Relaxed surfaces of LaTi2Ir2 (I4/mmm)

Miller indices refer to the conventional cell with roughly a = 4.3 Å, c = 10.9 Å. A slab's termination, or an adsorbate's site, needn't be the most stable one. Unless it was free, the lattice is the bulk crystal's, which may come from another functional.

A (001) slab (8 Ir, 4 La and 8 Ti atoms), relaxed in RPBE:
20
Lattice="4.3474 0 0 0 8.6947 0 0 0 26.5829" pbc="T T F"
La 0 0 8.059
Ir 2.174 2.011 9.214
Ir 2.174 6.684 9.214
Ti 2.174 4.347 10.402
Ti 0 2.168 10.548
Ti 0 6.526 10.548
Ti 2.174 0 10.627
Ir 0 4.347 11.855
Ir 0 0 11.971
La 2.174 2.251 13.291
La 2.174 6.444 13.291
Ir 0 0 14.612
Ir 0 4.347 14.728
Ti 2.174 0 15.956
Ti 0 2.168 16.035
Ti 0 6.526 16.035
Ti 2.174 4.347 16.181
Ir 2.174 2.011 17.369
Ir 2.174 6.684 17.369
La 0 0 18.524

A (001) slab with CO added as an adsorbate (1 C, 16 Ir, 8 La, 1 O and 16 Ti atoms), relaxed in RPBE with the first 26 atoms held:
42
Lattice="8.6947 0 0 0 8.6947 0 0 0 26.5829" pbc="T T F"
La 0 0 6.809
La 4.347 0 6.809
Ir 2.174 2.011 7.964
Ir 6.521 2.011 7.964
Ir 2.174 6.684 7.964
Ir 6.521 6.684 7.964
Ti 2.174 4.347 9.152
Ti 6.521 4.347 9.152
Ti 0 2.168 9.298
Ti 4.347 2.168 9.298
Ti 0 6.526 9.298
Ti 4.347 6.526 9.298
Ti 2.174 0 9.377
Ti 6.521 0 9.377
Ir 0 4.347 10.605
Ir 4.347 4.347 10.605
Ir 0 0 10.721
Ir 4.347 0 10.721
La 2.174 2.251 12.041
La 6.521 2.251 12.041
La 2.174 6.444 12.041
La 6.521 6.444 12.041
Ir 0 0 13.362
Ir 4.347 0 13.362
Ir 0 4.347 13.478
Ir 4.347 4.347 13.478
Ti 2.174 8.679 14.703
Ti 4.357 2.154 14.789
Ti 8.686 2.154 14.789
Ti 4.352 6.519 14.813
Ti 8.69 6.519 14.813
Ti 6.521 8.691 14.762
Ti 6.521 4.35 14.949
Ti 2.174 4.357 14.903
Ir 2.174 2.017 16.089
Ir 6.521 2.032 16.143
Ir 6.521 6.691 16.147
Ir 2.174 6.622 16.184
La 0.065 0.094 17.442
La 4.282 0.094 17.442
C 2.173 7.138 17.997
O 2.175 7.977 18.947
